Relaxed surfaces of V4W5Mo2 (C2/m)

Miller indices refer to the conventional cell with roughly a = 27.9 Å, b = 4.4 Å, c = 2.7 Å, beta = 93.8°. A slab's termination, or an adsorbate's site, needn't be the most stable one. Unless it was free, the lattice is the bulk crystal's, which may come from another functional.

A (311) slab (8 Mo, 16 V and 20 W atoms), relaxed in r2SCAN:
44
Lattice="5.1309 0 0 -0.0583 14.4959 0 0 0 21.3586" pbc="T T F"
Mo 1.783 3.974 7.419
W 3.641 7.918 7.433
W 0.848 9.25 7.42
W 0.393 11.881 7.44
Mo 2.719 13.208 7.411
V 5.074 0.046 7.497
W 2.299 1.357 7.468
V 4.589 2.641 7.501
W 4.097 5.281 7.451
V 1.283 6.612 7.459
V 3.172 10.582 7.457
V 3.647 0.721 9.576
W 0.856 2.011 9.587
V 3.173 3.311 9.571
Mo 0.367 4.644 9.578
W 2.691 5.956 9.583
V 5.017 7.275 9.559
W 2.217 8.596 9.574
W 4.551 9.919 9.568
V 1.738 11.249 9.561
W 4.077 12.559 9.567
Mo 1.275 13.87 9.569
Mo 5.031 0.048 11.781
V 2.225 1.381 11.787
W 4.542 2.68 11.772
V 1.751 3.971 11.783
Mo 4.065 5.318 11.79
W 1.262 6.629 11.791
V 3.601 7.939 11.797
W 0.788 9.269 11.79
W 3.122 10.592 11.785
V 0.323 11.913 11.8
W 2.649 13.232 11.776
Mo 3.615 0.718 13.94
V 0.81 2.051 13.858
W 3.099 3.335 13.891
V 0.324 4.646 13.862
Mo 2.621 5.98 13.948
W 4.947 7.307 13.918
V 2.168 8.606 13.902
W 4.492 9.937 13.939
W 1.698 11.27 13.925
V 4.057 12.575 13.899
W 1.243 13.907 13.908

A (311) slab with CO added as an adsorbate (1 C, 16 Mo, 1 O, 32 V and 40 W atoms), relaxed in r2SCAN with the first 44 atoms held:
90
Lattice="10.2618 0 0 -0.0583 14.4959 0 0 0 21.3586" pbc="T T F"
V 5.074 0.046 6.247
V 10.205 0.046 6.247
W 2.299 1.357 6.218
W 7.43 1.357 6.218
Mo 1.783 3.974 6.169
Mo 6.914 3.974 6.169
W 4.097 5.281 6.201
W 9.228 5.281 6.201
V 1.283 6.612 6.209
V 6.414 6.612 6.209
W 3.641 7.918 6.183
W 8.772 7.918 6.183
W 0.848 9.25 6.17
W 5.979 9.25 6.17
V 3.172 10.582 6.207
V 8.303 10.582 6.207
W 0.393 11.881 6.19
W 5.524 11.881 6.19
Mo 2.719 13.208 6.161
Mo 7.849 13.208 6.161
V 4.589 2.641 6.251
V 9.719 2.641 6.251
V 3.647 0.721 8.326
V 8.778 0.721 8.326
W 0.856 2.011 8.337
W 5.987 2.011 8.337
V 3.173 3.311 8.321
V 8.304 3.311 8.321
Mo 0.367 4.644 8.328
Mo 5.498 4.644 8.328
W 2.691 5.956 8.333
W 7.822 5.956 8.333
V 5.017 7.275 8.309
V 10.148 7.275 8.309
W 2.217 8.596 8.324
W 7.348 8.596 8.324
W 4.551 9.919 8.318
W 9.682 9.919 8.318
V 1.738 11.249 8.311
V 6.869 11.249 8.311
W 4.077 12.559 8.317
W 9.208 12.559 8.317
Mo 1.275 13.87 8.319
Mo 6.405 13.87 8.319
Mo 5.03 0.05 10.534
Mo 10.168 0.039 10.531
V 7.37 1.367 10.524
W 4.543 2.686 10.511
W 9.669 2.679 10.524
V 1.712 3.993 10.482
Mo 9.191 5.33 10.537
W 1.26 6.638 10.537
V 3.607 7.938 10.544
V 8.732 7.944 10.545
W 0.79 9.273 10.537
W 5.919 9.266 10.541
W 3.126 10.596 10.533
W 8.254 10.589 10.53
V 0.328 11.912 10.549
V 5.457 11.911 10.547
W 2.655 13.236 10.536
W 7.781 13.223 10.521
V 2.226 1.389 10.557
V 6.885 3.967 10.555
Mo 4.056 5.312 10.553
W 6.389 6.617 10.559
V 0.786 2.004 12.628
V 5.994 1.988 12.607
W 8.291 3.348 12.641
V 0.342 4.638 12.596
V 2.175 8.612 12.642
Mo 3.631 0.726 12.74
Mo 8.754 0.688 12.669
W 3.014 3.401 12.65
Mo 2.633 6.014 12.698
Mo 7.793 6.012 12.703
W 4.965 7.307 12.673
W 10.085 7.321 12.673
V 7.309 8.62 12.654
W 4.495 9.943 12.694
W 9.628 9.943 12.691
W 1.707 11.263 12.679
W 6.84 11.256 12.676
V 4.056 12.576 12.659
V 9.194 12.565 12.651
W 1.27 13.89 12.67
W 6.378 13.889 12.653
V 5.486 4.62 12.752
C 4.56 2.877 13.799
O 5.731 3.234 14.283

A (311) slab with CO added as an adsorbate (1 C, 16 Mo, 1 O, 32 V and 40 W atoms), relaxed in r2SCAN with the first 44 atoms held:
90
Lattice="10.2618 0 0 -0.0583 14.4959 0 0 0 21.3586" pbc="T T F"
V 5.074 0.046 6.247
V 10.205 0.046 6.247
W 2.299 1.357 6.218
W 7.43 1.357 6.218
Mo 1.783 3.974 6.169
Mo 6.914 3.974 6.169
W 4.097 5.281 6.201
W 9.228 5.281 6.201
V 1.283 6.612 6.209
V 6.414 6.612 6.209
W 3.641 7.918 6.183
W 8.772 7.918 6.183
W 0.848 9.25 6.17
W 5.979 9.25 6.17
V 3.172 10.582 6.207
V 8.303 10.582 6.207
W 0.393 11.881 6.19
W 5.524 11.881 6.19
Mo 2.719 13.208 6.161
Mo 7.849 13.208 6.161
V 4.589 2.641 6.251
V 9.719 2.641 6.251
V 3.647 0.721 8.326
V 8.778 0.721 8.326
W 0.856 2.011 8.337
W 5.987 2.011 8.337
V 3.173 3.311 8.321
V 8.304 3.311 8.321
Mo 0.367 4.644 8.328
Mo 5.498 4.644 8.328
W 2.691 5.956 8.333
W 7.822 5.956 8.333
V 5.017 7.275 8.309
V 10.148 7.275 8.309
W 2.217 8.596 8.324
W 7.348 8.596 8.324
W 4.551 9.919 8.318
W 9.682 9.919 8.318
V 1.738 11.249 8.311
V 6.869 11.249 8.311
W 4.077 12.559 8.317
W 9.208 12.559 8.317
Mo 1.275 13.87 8.319
Mo 6.405 13.87 8.319
Mo 5.033 0.04 10.526
Mo 10.166 0.053 10.533
V 2.23 1.383 10.547
V 7.369 1.378 10.537
W 4.573 2.661 10.488
W 9.679 2.682 10.531
V 1.752 3.964 10.527
V 6.884 3.971 10.526
Mo 9.182 5.317 10.537
W 6.379 6.631 10.542
W 0.788 9.279 10.538
W 5.915 9.27 10.541
W 3.121 10.599 10.53
W 8.249 10.599 10.53
V 0.322 11.919 10.546
V 5.454 11.913 10.548
W 2.647 13.232 10.521
W 7.782 13.235 10.526
Mo 4.061 5.302 10.559
W 1.262 6.628 10.567
V 3.594 7.935 10.562
V 8.732 7.947 10.55
V 5.919 2.062 12.593
W 8.212 3.342 12.639
V 5.439 4.662 12.614
V 7.3 8.611 12.641
V 4.066 12.578 12.648
Mo 3.619 0.669 12.699
Mo 8.749 0.724 12.692
V 0.797 2.046 12.668
W 3.141 3.272 12.681
V 0.267 4.615 12.651
Mo 7.726 5.988 12.677
W 4.9 7.328 12.676
W 10.053 7.345 12.657
V 2.147 8.683 12.671
W 4.485 9.962 12.692
W 9.611 9.956 12.684
W 1.694 11.285 12.68
W 6.827 11.271 12.679
V 9.181 12.59 12.656
W 1.228 13.903 12.662
W 6.382 13.903 12.66
Mo 2.611 6.047 12.756
C 1.912 4.164 13.936
O 1.264 5.152 14.435

A (311) slab with CO added as an adsorbate (1 C, 16 Mo, 1 O, 32 V and 40 W atoms), relaxed in r2SCAN with the first 44 atoms held:
90
Lattice="10.2618 0 0 -0.0583 14.4959 0 0 0 21.3586" pbc="T T F"
V 5.074 0.046 6.247
V 10.205 0.046 6.247
W 2.299 1.357 6.218
W 7.43 1.357 6.218
Mo 1.783 3.974 6.169
Mo 6.914 3.974 6.169
W 4.097 5.281 6.201
W 9.228 5.281 6.201
V 1.283 6.612 6.209
V 6.414 6.612 6.209
W 3.641 7.918 6.183
W 8.772 7.918 6.183
W 0.848 9.25 6.17
W 5.979 9.25 6.17
V 3.172 10.582 6.207
V 8.303 10.582 6.207
W 0.393 11.881 6.19
W 5.524 11.881 6.19
Mo 2.719 13.208 6.161
Mo 7.849 13.208 6.161
V 4.589 2.641 6.251
V 9.719 2.641 6.251
V 3.647 0.721 8.326
V 8.778 0.721 8.326
W 0.856 2.011 8.337
W 5.987 2.011 8.337
V 3.173 3.311 8.321
V 8.304 3.311 8.321
Mo 0.367 4.644 8.328
Mo 5.498 4.644 8.328
W 2.691 5.956 8.333
W 7.822 5.956 8.333
V 5.017 7.275 8.309
V 10.148 7.275 8.309
W 2.217 8.596 8.324
W 7.348 8.596 8.324
W 4.551 9.919 8.318
W 9.682 9.919 8.318
V 1.738 11.249 8.311
V 6.869 11.249 8.311
W 4.077 12.559 8.317
W 9.208 12.559 8.317
Mo 1.275 13.87 8.319
Mo 6.405 13.87 8.319
Mo 10.172 0.045 10.536
V 7.371 1.383 10.531
W 4.544 2.684 10.517
W 9.674 2.679 10.514
V 1.714 3.992 10.483
V 6.88 3.966 10.536
Mo 9.187 5.32 10.542
W 1.258 6.636 10.535
W 6.388 6.62 10.547
V 3.604 7.939 10.541
V 8.731 7.935 10.549
W 0.788 9.27 10.539
W 5.922 9.262 10.539
W 3.125 10.587 10.531
W 8.257 10.586 10.532
V 5.458 11.902 10.546
W 2.659 13.234 10.54
W 7.782 13.225 10.527
Mo 5.032 0.049 10.554
V 2.222 1.399 10.552
Mo 4.06 5.317 10.55
V 0.329 11.913 10.551
V 0.833 2.034 12.604
V 5.994 2.073 12.639
W 8.254 3.328 12.641
V 0.345 4.634 12.593
V 2.161 8.604 12.648
V 9.188 12.57 12.646
Mo 8.773 0.708 12.671
W 3.061 3.405 12.668
V 5.471 4.628 12.681
Mo 2.625 6.026 12.703
Mo 7.749 5.969 12.701
W 4.961 7.31 12.672
W 10.07 7.313 12.669
V 7.304 8.592 12.654
W 4.496 9.922 12.694
W 9.625 9.939 12.693
W 1.707 11.249 12.681
W 6.845 11.254 12.672
V 4.076 12.506 12.664
W 1.293 13.889 12.669
W 6.392 13.866 12.655
Mo 3.642 0.666 12.757
C 4.369 2.578 13.906
O 4.961 1.563 14.428
